Relaxed point defects in ZnTl2F4 (I4/mmm)

Each is one defect in a periodic cell, named by the atoms that it adds and removes. Nearby atoms may have rearranged, and its site needn't be the most stable one. Unless it was free, the lattice is the bulk crystal's, which may come from another functional.

One F vacancy (F35Tl18Zn9, charge +1), relaxed in r2SCAN:
62
Lattice="-6.1493 -6.1493 -6.9794 -6.1493 6.1493 -6.9794 6.1493 -6.1493 -6.9794" pbc="T T T"
Tl -2.104 -2.098 -16.09
F -4.074 -8.21 -15.959
Tl -6.149 -6.146 -15.961
Tl -2.032 -6.147 -16.014
F -8.215 -4.077 -15.958
F -4.077 -4.067 -15.954
Tl -6.149 -2.026 -16.01
Zn 0 -8.24 -13.956
F -4.118 -6.15 -14.002
F -6.148 -4.122 -14
Zn -4.098 -4.099 -13.957
Zn -8.238 0 -13.951
F -2.04 -8.234 -13.937
F -2.04 -4.067 -13.941
F -8.232 -2.042 -13.94
F -4.067 -2.042 -13.934
Zn -4.061 -0.001 -13.946
F 0.001 -10.346 -13.841
F -0.002 -1.964 -13.849
F -10.344 -0.005 -13.837
F -1.956 -0.007 -13.831
F 0.006 -8.199 -11.961
F -4.051 -4.067 -11.959
F -0.002 -4.116 -11.965
F -8.188 -0.009 -11.958
F -4.112 -0.002 -11.953
Tl -2.113 -10.179 -11.905
Tl -2.009 -6.151 -11.893
Tl -2.112 -2.124 -11.905
Tl -6.148 -2.015 -11.892
Tl -4.048 -4.047 -9.109
Tl 4.046 -4.048 -9.112
Tl -4.048 4.049 -9.109
F -2.119 -6.142 -8.954
F 2.125 -6.147 -8.95
Tl 0.001 -4.122 -9.031
F -6.151 -2.117 -8.959
F -2.073 -2.067 -8.979
Tl -4.119 0 -9.035
F -6.147 2.124 -8.964
F 0.001 -6.147 -7.003
F -2.086 -4.109 -6.959
F 2.089 -4.109 -6.959
F -4.109 -2.086 -6.963
Zn -2.051 -2.05 -6.981
F 0 -2.032 -7.027
Zn 2.051 -2.05 -6.981
F -6.149 -0.003 -7.005
F -2.03 0 -7.023
Zn -2.049 2.049 -6.979
Zn -6.149 2.082 -6.982
F -4.108 2.084 -6.96
F -2.092 -2.095 -4.984
F 2.086 -2.096 -4.983
F -2.092 2.086 -4.982
Tl 0.001 -4.138 -4.914
Tl -4.034 -4.029 -4.925
Tl -4.139 -0.002 -4.913
Tl 0.003 -0.002 -4.925
Tl -4.034 4.03 -4.928
F -0.005 0.004 -2.206
Zn -0.002 -0.006 -0.281

One F vacancy (F35Tl18Zn9, charge -1), loosely relaxed in r2SCAN:
62
Lattice="-6.1493 -6.1493 -6.9794 -6.1493 6.1493 -6.9794 6.1493 -6.1493 -6.9794" pbc="T T T"
F -6.153 -6.112 -19.006
Tl -6.151 -6.119 -16.044
F -8.107 -4.097 -15.957
F -4.193 -4.093 -15.957
Tl -6.152 -2.072 -16.045
Tl -1.919 -6.273 -15.913
Tl -1.929 -1.939 -15.919
F -2.046 -8.193 -13.958
F -4.113 -6.162 -13.958
F -6.151 -4.089 -13.961
Zn -4.096 -4.102 -13.961
F -2.082 -4.103 -13.959
F -8.196 -2.033 -13.964
F -4.107 -2.034 -13.962
F -10.259 -0.005 -13.963
F -2.043 -0.008 -13.962
F 0.004 -8.248 -12.018
Tl -1.917 -6.276 -12.005
F -8.108 -4.1 -11.966
F -4.193 -4.099 -11.965
Tl -1.926 -1.937 -12.002
F -8.205 0.016 -11.968
F -4.098 0.019 -11.967
Tl -6.15 -6.12 -11.873
F 0.001 -4.116 -11.932
Tl -6.15 -2.069 -11.879
Tl -3.991 -4.085 -9.154
Tl 3.99 -4.087 -9.156
Tl 0 -4.087 -9.111
F -2.045 -6.116 -8.984
F 2.043 -6.116 -8.983
F -2.049 -2.058 -8.977
F 2.047 -2.057 -8.977
F -6.155 2.059 -9.014
F -6.154 -6.11 -8.923
F -6.147 -2.095 -8.916
Tl -4.235 -0.122 -8.936
Tl -4.223 4.212 -8.939
Zn -2.052 -6.135 -6.987
F -0.002 -6.133 -6.98
Zn 2.05 -6.135 -6.986
Zn -6.151 -5.35 -6.983
F -2.053 -4.095 -6.984
F 2.05 -4.095 -6.984
Zn -6.149 -2.855 -6.98
Zn -2.049 -2.051 -6.978
F -0.001 -2.062 -6.984
Zn 2.049 -2.051 -6.978
F -4.103 -2.044 -6.981
F -2.038 -0.012 -6.978
F -6.154 0.065 -6.986
Zn -6.152 2.045 -6.984
F -4.072 2.042 -6.984
Zn -2.058 2.047 -6.982
F -6.148 4.027 -6.978
F -2.044 -2.083 -4.981
F 2.038 -2.081 -4.98
Tl -4.234 -0.124 -5.024
Tl -4.222 4.213 -5.024
Tl 0.001 -4.087 -4.853
Tl -3.992 -4.095 -4.81
Tl 3.991 -4.095 -4.811

One Zn vacancy (F36Tl18Zn8, charge -2), relaxed in r2SCAN:
62
Lattice="-6.1493 -6.1493 -6.9794 -6.1493 6.1493 -6.9794 6.1493 -6.1493 -6.9794" pbc="T T T"
Tl -2.097 -6.147 -16.064
Tl -6.141 -2.093 -16.065
F -4.131 -8.163 -15.951
F -4.131 -4.127 -15.952
Tl -1.876 -10.419 -15.898
Tl -1.861 -1.871 -15.894
F -2.052 -8.179 -13.957
F -4.014 -6.15 -13.959
Zn -4.091 -4.092 -13.96
F -2.051 -4.124 -13.958
Zn 0.001 -4.129 -13.955
F -6.15 -4.015 -13.96
F -8.179 -2.053 -13.957
F -4.123 -2.053 -13.957
F 0.001 -2.142 -13.955
F -10.158 -0.002 -13.959
Zn -8.171 -0.002 -13.959
F -6.149 -0.002 -13.96
F -4.132 -4.14 -11.967
Tl -1.873 -1.88 -12.019
F 0.005 -8.16 -11.942
Tl -2.095 -6.152 -11.854
F -0.001 -4.152 -11.935
Tl -6.145 -2.096 -11.854
F -8.147 -0.004 -11.938
F -4.15 -0.002 -11.94
F -0.004 -0.005 -11.524
F -6.145 -6.145 -9.415
Tl 0.003 -4.055 -9.084
Tl -4.051 -0.003 -9.086
F -2.003 -6.15 -9
F 1.995 -6.147 -9.001
F -6.157 -1.998 -9.002
F -2.01 -2.006 -8.976
Tl 0.001 -0.001 -8.975
F -6.146 2.008 -8.997
F -2.027 2.025 -8.971
Tl -4.277 -4.288 -8.919
Tl -4.26 4.257 -8.918
Zn 2.022 -6.15 -6.981
F 4.009 -6.148 -6.98
F -2.024 -4.099 -6.985
F 2.024 -4.098 -6.982
F -6.149 -4.011 -6.985
Zn -2.057 -2.059 -6.984
F 0.001 -2.133 -6.978
Zn 2.058 -2.059 -6.978
Zn -6.148 -2.022 -6.983
F -4.096 -2.026 -6.986
F -6.149 -0.001 -6.978
F -2.135 0 -6.979
F -4.098 2.031 -6.976
Zn -2.057 2.057 -6.978
Tl -4.278 -4.28 -5.044
Tl 4.274 -4.277 -5.043
F -2.019 -2.022 -4.99
F 2.018 -2.023 -4.985
Tl 0.001 -0.002 -4.985
F -2.02 2.016 -4.985
Tl -4.271 4.267 -5.042
Tl -0.002 -4.058 -4.877
Tl -4.049 -0.009 -4.874

One Tl vacancy (F36Tl17Zn9, charge -1), loosely relaxed in r2SCAN:
62
Lattice="-6.1493 -6.1493 -6.9794 -6.1493 6.1493 -6.9794 6.1493 -6.1493 -6.9794" pbc="T T T"
F -6.14 -6.147 -18.972
Tl -2.054 -2.06 -16.059
F -3.988 -8.283 -15.957
Tl -2.11 -6.16 -16.038
F -4.011 -3.993 -15.965
Tl -6.152 -2.109 -16.038
F -4.025 -6.148 -13.955
Zn -8.186 -4.108 -13.974
Zn -4.107 -4.11 -13.976
F -6.144 -4.023 -13.954
F -2.041 -8.206 -13.921
F -0.006 -6.149 -13.935
F -2.04 -4.093 -13.938
F -8.199 -2.042 -13.933
F -4.096 -2.042 -13.932
F -6.15 0 -13.945
F 0.018 -8.234 -11.955
F -8.173 -4.121 -11.965
F -4.104 -4.12 -11.966
F -0.011 -4.077 -11.955
F -8.217 -0.006 -11.957
F -4.085 0.003 -11.954
Tl -2.073 -6.142 -11.899
Tl -6.144 -2.067 -11.892
Tl -2.004 -2.008 -11.877
Tl -4.094 -4.093 -9.076
Tl 4.091 -4.094 -9.078
Tl 0 -4.04 -9.054
Tl -4.039 0.003 -9.061
Tl -4.096 4.092 -9.081
F 2.042 -6.154 -8.982
F -6.152 -6.14 -8.995
F -2.037 -6.138 -8.984
F -2.147 -2.145 -8.991
F -6.167 -2.024 -8.984
F -6.137 2.043 -8.983
F -2.145 2.144 -8.985
F -4.094 -6.152 -6.998
Zn 2.049 -6.151 -6.983
Zn -6.148 -6.147 -7.005
Zn -2.048 -6.148 -6.986
F 4.098 -6.146 -6.988
F -6.144 -4.095 -6.998
F -2.055 -4.105 -6.966
F 2.055 -4.109 -6.959
F 0 -2.125 -6.981
Zn -6.148 -2.047 -6.986
F -4.105 -2.04 -6.971
Zn -2.037 -2.037 -7.004
Zn 2.038 -2.039 -6.99
F -2.115 0.002 -6.979
Zn -6.147 2.048 -6.987
F -6.147 4.098 -6.991
F -4.105 2.051 -6.941
F 2.037 -2.056 -4.984
F -2.045 -2.036 -4.997
Tl -0.005 0.003 -4.983
Tl -4.145 -4.146 -4.894
Tl -0.003 -4.079 -4.912
Tl 4.131 -4.135 -4.904
Tl -4.082 -0.011 -4.917
Tl -4.143 4.137 -4.9

One interstitial F atom (F37Tl18Zn9, charge +1), loosely relaxed in r2SCAN:
64
Lattice="-6.1493 -6.1493 -6.9794 -6.1493 6.1493 -6.9794 6.1493 -6.1493 -6.9794" pbc="T T T"
Tl -1.99 -10.25 -16.07
Tl -6.173 -2.05 -16.12
Tl -1.991 -6.15 -15.986
F -4.014 -4.102 -15.98
Tl -2.001 -2.052 -15.998
F -6.237 -4.102 -14.285
Zn -4.105 -8.148 -14.059
Zn -4.156 -4.103 -14.02
F -8.088 -2.118 -14.008
Zn -8.175 -0.033 -13.958
Zn 0.019 -12.143 -13.916
Zn 0.002 -8.393 -13.884
F -2.084 -8.021 -13.95
F -4.208 -6.159 -13.938
F -2.084 -4.1 -13.888
F -4.189 -2.043 -13.939
F -10.191 -0.28 -13.941
F -2.075 -0.138 -13.947
Zn -8.161 -4.104 -13.779
F -1.041 -10.212 -12.892
F -4.402 -4.098 -12.063
F 0.091 -7.976 -11.954
Tl -1.93 -6.119 -11.965
F 0.039 -4.101 -11.978
Tl -1.923 -2.074 -11.965
F 0.097 -0.194 -11.971
F -8.191 0.029 -11.968
Tl -10.267 -2.004 -11.885
F -3.918 0.181 -11.919
Tl -6.103 -6.171 -11.823
F -7.869 -4.102 -11.831
Tl -6.106 -2.033 -11.823
F -2.191 2.044 -9.834
Tl -3.861 -4.112 -9.218
Tl -0.019 -4.095 -9.101
Tl -0.022 0.001 -9.143
F -1.948 -6.168 -8.955
F 1.994 -6.067 -9.031
F 2.009 -2.109 -9.036
F -1.986 -2.026 -8.953
F -6.198 2.075 -8.972
F -6.192 -2.102 -8.887
Tl -4.22 -0.122 -8.92
Tl -4.21 4.193 -8.935
F -5.294 -4.119 -7.228
Zn 2.046 -6.206 -7.077
F -3.981 2.057 -7.078
F -2.1 -4.104 -6.967
Zn -2.032 -2.027 -6.976
F -6.152 0.032 -7.007
F -1.953 0.063 -7.033
Zn -6.125 2.052 -6.99
F -6.159 4.079 -7.005
F 0.055 -6.036 -6.891
F 2.231 -4.102 -6.873
F 0.049 -2.171 -6.91
F -4.056 -1.796 -6.939
F -2.03 -2.093 -4.986
Tl -4.09 -4.113 -4.876
Tl -0.298 -4.104 -4.872
Tl 3.331 -4.107 -4.857
F 2.222 -2.245 -4.945
Tl -4.121 -0.039 -4.907
F -0.039 0.035 -1.941

One interstitial F atom (F37Tl18Zn9, charge -1), relaxed in r2SCAN:
64
Lattice="-6.1493 -6.1493 -6.9794 -6.1493 6.1493 -6.9794 6.1493 -6.1493 -6.9794" pbc="T T T"
F -6.095 -6.13 -18.943
F -4.072 -8.138 -15.957
Tl -2.053 -6.156 -16.041
Tl -6.151 -6.135 -16.044
F -8.198 -4.093 -15.968
Tl -6.149 -2.059 -16.047
Tl -2.053 -2.04 -16.038
F -3.955 -4.095 -15.936
F -6.164 -4.098 -14.069
F -2.052 -8.258 -13.983
F -0.059 -10.252 -13.933
F -4.118 -6.146 -13.943
F 0.012 -6.148 -13.944
Zn -4.102 -4.1 -13.946
Zn -0.003 -4.103 -13.945
F -8.201 -2.062 -13.85
F -4.119 -2.052 -13.943
F 0.012 -2.056 -13.942
F -2.053 -4.101 -13.765
F 0.055 -8.229 -11.966
F -4.4 -4.107 -11.98
F 0.3 -4.107 -11.979
F -4.16 0.024 -11.965
F -8.196 0.143 -11.991
Tl -10.241 -2.048 -11.876
Tl -6.159 -2.05 -11.875
Tl -2.051 -6.153 -11.822
Tl -2.053 -2.044 -11.827
F -2.051 -4.099 -10.458
Tl -4.116 -4.1 -9.117
Tl 0.015 -4.093 -9.119
Tl -4.101 0.01 -9.066
Tl -4.105 4.089 -9.065
F -2.054 -6.457 -8.967
F 2.081 -6.197 -8.98
Tl 4.1 -4.101 -9.032
F -6.182 -1.991 -8.98
F -2.048 -1.737 -8.963
F -6.302 2.053 -8.956
F -2.05 -4.098 -7.179
F -4.089 2.051 -7.091
F -4.097 -6.162 -7
F -0.003 -6.162 -7.008
Zn 2.045 -6.153 -6.984
Zn -2.048 -6.148 -7.003
F 4.099 -6.092 -7.003
F 2.107 -4.099 -6.953
Zn -6.149 -2.046 -6.984
F -4.099 -2.034 -7.007
Zn -2.052 -2.049 -6.997
F -0.005 -2.034 -7.001
Zn 2.045 -2.045 -6.98
Zn -2.051 2.049 -6.98
Zn -6.146 6.14 -6.981
F -2.053 0.013 -6.871
F -2.053 -2.197 -5.007
F 1.991 -2.077 -4.983
F -2.05 2.045 -4.972
Tl -4.11 -4.101 -4.907
Tl 0.007 -4.1 -4.904
Tl 4.101 -4.103 -4.934
Tl -4.091 -0.003 -4.896
Tl -0.009 -0.003 -4.9
F -0.029 -0.052 -1.998

One interstitial Zn atom (F36Tl18Zn10, charge +2), relaxed in r2SCAN:
64
Lattice="-6.1493 -6.1493 -6.9794 -6.1493 6.1493 -6.9794 6.1493 -6.1493 -6.9794" pbc="T T T"
F -6.071 -6.07 -18.961
Tl -2.049 -10.248 -16.067
Tl -2.049 -6.081 -16.057
Tl -2.051 -2.118 -16.059
Tl -6.083 -6.063 -16.013
Tl -6.083 -2.14 -16.014
F -4.017 -8.115 -15.938
F -8.202 -4.096 -15.918
F -4.218 -4.098 -15.902
F -2.052 -4.102 -14.1
F -8.202 -1.985 -14.097
Zn -4.123 -0.027 -13.959
F -2.051 -8.237 -13.928
Zn -4.036 -4.098 -13.87
Zn -0.068 -4.103 -13.86
F -4.081 -6.128 -13.843
F -0.023 -6.132 -13.841
F -6.088 -4.097 -13.826
F -4.077 -2.07 -13.847
F -0.025 -2.073 -13.841
F 0.071 -8.291 -11.978
F -8.201 -0.114 -12.028
F -4.178 0.077 -11.978
Tl -2.052 -6.635 -11.927
Tl -10.158 -1.976 -11.909
Tl -6.244 -1.975 -11.906
Tl -2.05 -1.559 -11.936
F -3.559 -4.093 -11.758
F -0.541 -4.106 -11.751
Zn -2.053 -4.084 -10.479
F -2.045 -5.592 -9.197
F -2.058 -2.585 -9.192
F 2.136 -6.222 -8.961
Tl -4.595 -4.097 -9.016
Tl 0.489 -4.099 -9.018
F -6.234 -1.968 -8.961
Tl -4.172 0.091 -9.035
Tl -4.173 4.007 -9.033
F -6.033 2.05 -8.915
F -4.079 -6.127 -7.105
Zn -2.05 -6.081 -7.084
F -0.022 -6.126 -7.102
F -4.082 -2.071 -7.097
Zn -2.056 -2.115 -7.075
F -0.026 -2.072 -7.101
F -2.053 -0.062 -7.111
F -6.178 -4.102 -7.014
F 2.078 -4.101 -7.013
Zn -6.125 -2.03 -6.98
Zn 2.024 -2.027 -6.979
Zn -2.05 2.048 -6.979
Zn -6.122 6.122 -6.982
F 4.1 -6.116 -6.946
F -2.054 -4.098 -6.846
F -4.165 2.049 -6.841
F 1.974 -2.142 -5
F -2.052 -1.94 -5.042
F -2.05 2.045 -5.019
Tl -4.03 -4.103 -4.885
Tl -0.072 -4.105 -4.888
Tl 4.1 -4.102 -4.875
Tl -4.01 -0.071 -4.927
Tl -0.09 -0.073 -4.928
F -0.09 -0.073 -1.982

One interstitial Tl atom (F36Tl19Zn9, charge +3), loosely relaxed in r2SCAN:
64
Lattice="-6.1493 -6.1493 -6.9794 -6.1493 6.1493 -6.9794 6.1493 -6.1493 -6.9794" pbc="T T T"
Tl -2.057 -6.056 -16.074
Tl -2.052 -2.143 -16.075
Tl -6.139 -6.077 -16.027
Tl -6.139 -2.114 -16.026
F -8.199 -4.094 -15.942
F -4.036 -4.095 -15.929
Zn -4.117 -8.177 -13.964
F -2.054 -8.143 -14.001
F -8.201 -2.031 -13.982
F -4.058 -2.035 -13.957
F -0.038 -2.041 -13.955
Zn -4.111 -0.02 -13.966
F -2.05 -0.04 -14
F -4.067 -6.156 -13.949
F -0.035 -6.159 -13.948
F -6.116 -4.096 -13.901
Zn -4.078 -4.094 -13.918
F -2.049 -4.104 -13.932
Zn -0.019 -4.096 -13.916
Tl -2.054 -6.515 -12.118
Tl -2.049 -1.675 -12.104
F -3.965 -8.165 -11.974
F -0.138 -8.166 -11.977
F -8.195 0.048 -11.984
F -3.976 -0.031 -11.975
F -0.126 -0.027 -11.977
F -3.969 -4.084 -11.874
F -0.132 -4.098 -11.868
Tl -10.19 -2.021 -11.895
Tl -6.201 -2.027 -11.896
Tl -2.066 -4.103 -10.385
Tl 4.099 -4.101 -9.159
F -2.058 -2.069 -9.051
Tl -4.123 0.062 -9.054
Tl -4.113 4.03 -9.061
F -2.053 -6.14 -9.041
F -6.061 -5.963 -8.99
F 1.962 -5.955 -8.991
F -6.064 -2.239 -8.991
F 1.961 -2.239 -8.985
F -6.209 2.047 -8.95
Tl -4.458 -4.104 -8.791
Tl 0.376 -4.095 -8.764
F -2.052 -4.101 -7.064
F -4.107 -6.078 -7.016
Zn -2.053 -6.141 -7.003
F 0.006 -6.08 -7.023
F -6.07 -4.1 -6.994
F 1.97 -4.098 -6.98
F -4.112 -2.127 -7.024
Zn -2.058 -2.063 -7.013
F 0.002 -2.122 -7.022
Zn -6.14 -2.031 -6.991
F -2.05 -0.022 -7.012
Zn -2.049 2.048 -6.969
Zn -6.134 6.121 -6.988
F -4.134 2.05 -6.919
F -2.06 -2.103 -5.013
F -2.049 2.039 -4.977
Tl -0.075 -4.099 -4.851
Tl -4.043 -0.027 -4.924
Tl -0.059 -0.027 -4.925
Tl -4.035 -4.105 -4.844
Tl 4.098 -4.103 -4.83

One interstitial Tl atom (F36Tl19Zn9, charge +1), relaxed in r2SCAN:
64
Lattice="-6.1493 -6.1493 -6.9794 -6.1493 6.1493 -6.9794 6.1493 -6.1493 -6.9794" pbc="T T T"
F -6.11 -6.061 -18.968
Tl -2.05 -6.132 -16.078
Tl -2.055 -2.07 -16.079
F -4.09 -8.203 -15.964
Tl -6.128 -6.105 -15.992
F -8.2 -4.093 -15.98
Tl -6.124 -2.092 -15.99
F -3.891 -4.098 -15.868
F -0.031 -10.25 -13.969
F -2.057 -8.276 -13.998
F -6.137 -4.098 -14.034
F -4.056 -6.168 -13.901
F -0.051 -6.166 -13.9
Zn -4.067 -4.103 -13.883
Zn -0.034 -4.098 -13.873
F -8.2 -2.051 -13.941
F -4.053 -2.033 -13.903
F -0.049 -2.031 -13.903
F -2.051 -4.104 -13.595
F 0.033 -8.292 -11.984
F -8.203 0.141 -12.034
F -4.136 0.087 -11.984
Tl -2.053 -6.788 -11.934
F -4.391 -4.104 -11.909
F 0.295 -4.095 -11.904
Tl -10.19 -2.026 -11.889
Tl -6.199 -2.027 -11.891
Tl -2.047 -1.414 -11.938
Tl -2.047 -4.1 -10.77
Tl 4.096 -4.095 -9.122
F -2.058 -6.353 -9.035
F 2.072 -6.139 -8.994
F -6.166 -2.054 -8.992
F -2.049 -1.85 -9.033
Tl -4.125 0.044 -9.014
Tl -4.129 4.052 -9.012
Tl -4.429 -4.091 -8.869
Tl 0.327 -4.102 -8.875
F -6.359 2.056 -8.882
F -2.049 -4.101 -7.2
Zn -2.053 -6.134 -7.052
F -4.115 2.054 -7.053
Zn -6.123 -6.159 -7.011
F -4.103 -6.156 -7.025
F 0.002 -6.157 -7.021
Zn 2.03 -6.159 -7.006
F 4.102 -6.073 -7.019
F 2.078 -4.1 -6.987
Zn -2.053 -2.07 -7.045
Zn -6.134 -2.041 -7.005
F -4.106 -2.041 -7.023
F -0.004 -2.043 -7.02
Zn 2.016 -2.042 -6.996
F -2.052 0.002 -6.964
Zn -2.052 2.052 -6.994
F -2.054 -2.191 -5.048
F 2.011 -2.142 -4.999
F -2.049 2.044 -5
Tl -4.052 -4.097 -4.855
Tl 4.097 -4.099 -4.853
Tl -4.046 -0.022 -4.913
Tl -0.058 -0.02 -4.908
Tl -0.047 -4.103 -4.847
F -0.022 0.013 -2.017

Zn in place of one Tl atom (F36Tl17Zn10, charge +1), loosely relaxed in r2SCAN:
63
Lattice="-6.1493 -6.1493 -6.9794 -6.1493 6.1493 -6.9794 6.1493 -6.1493 -6.9794" pbc="T T T"
Tl -2.018 -10.273 -16.058
Tl -2.105 -6.151 -16.063
Tl -6.151 -2.107 -16.065
Tl -2.021 -2.017 -16.064
F -4.742 -7.553 -15.785
F -7.545 -4.739 -15.788
F -4.75 -4.745 -15.792
Zn -6.15 -6.146 -15.683
F -2.124 -8.138 -14.172
F -2.129 -4.151 -14.185
F -8.144 -2.122 -14.179
F -4.157 -2.123 -14.188
Zn -4.134 -8.16 -13.853
Zn -4.135 -4.132 -13.859
Zn -0.001 0.002 -13.941
F -4.139 -6.147 -13.543
F -6.151 -4.13 -13.543
F 0.009 -8.221 -12.1
F -0.006 -4.082 -12.104
F -8.202 0.008 -12.118
F -4.101 -0.003 -12.114
F -3.897 -8.386 -11.879
Tl -1.964 -6.148 -11.882
F -3.898 -3.895 -11.884
Tl -10.29 -2.001 -11.887
Tl -6.152 -1.967 -11.886
Tl -2.007 -1.997 -11.879
F 0.001 -0.005 -11.935
Tl -6.15 -6.147 -11.73
F -2.086 -6.149 -9.085
F 2.087 -6.147 -9.081
Tl -4.135 -4.124 -9.083
Tl 0.004 -4.026 -9.086
F -6.149 -2.051 -9.07
Tl -4.059 0.004 -9.085
F -6.148 2.055 -9.072
Tl -4.133 4.132 -9.081
F -1.4 -1.402 -8.814
F -0.001 -6.144 -7.173
F -1.995 -4.018 -7.217
F 2 -4.02 -7.202
F -4.024 -1.986 -7.208
F -4.027 2 -7.197
Zn -2.045 -6.146 -7.106
Zn 2.042 -6.149 -7.102
Zn -6.148 -2.043 -7.088
F -6.152 0.002 -7.146
Zn -6.153 2.046 -7.091
F -4.094 -6.148 -7.024
F 4.092 -6.147 -7.019
F -6.15 -4.09 -7.023
F -6.152 4.093 -7.024
Zn -2.018 -2.013 -6.88
Zn -2.019 2.018 -6.882
F -0.001 -2.028 -6.562
F -2.008 0.001 -6.569
Tl -4.148 -4.155 -4.893
Tl -0.008 -4.183 -4.904
Tl 4.136 -4.154 -4.897
F -2.261 -2.243 -4.908
Tl -4.178 0.001 -4.902
F -2.25 2.244 -4.904
F -0.002 -0.002 -1.976
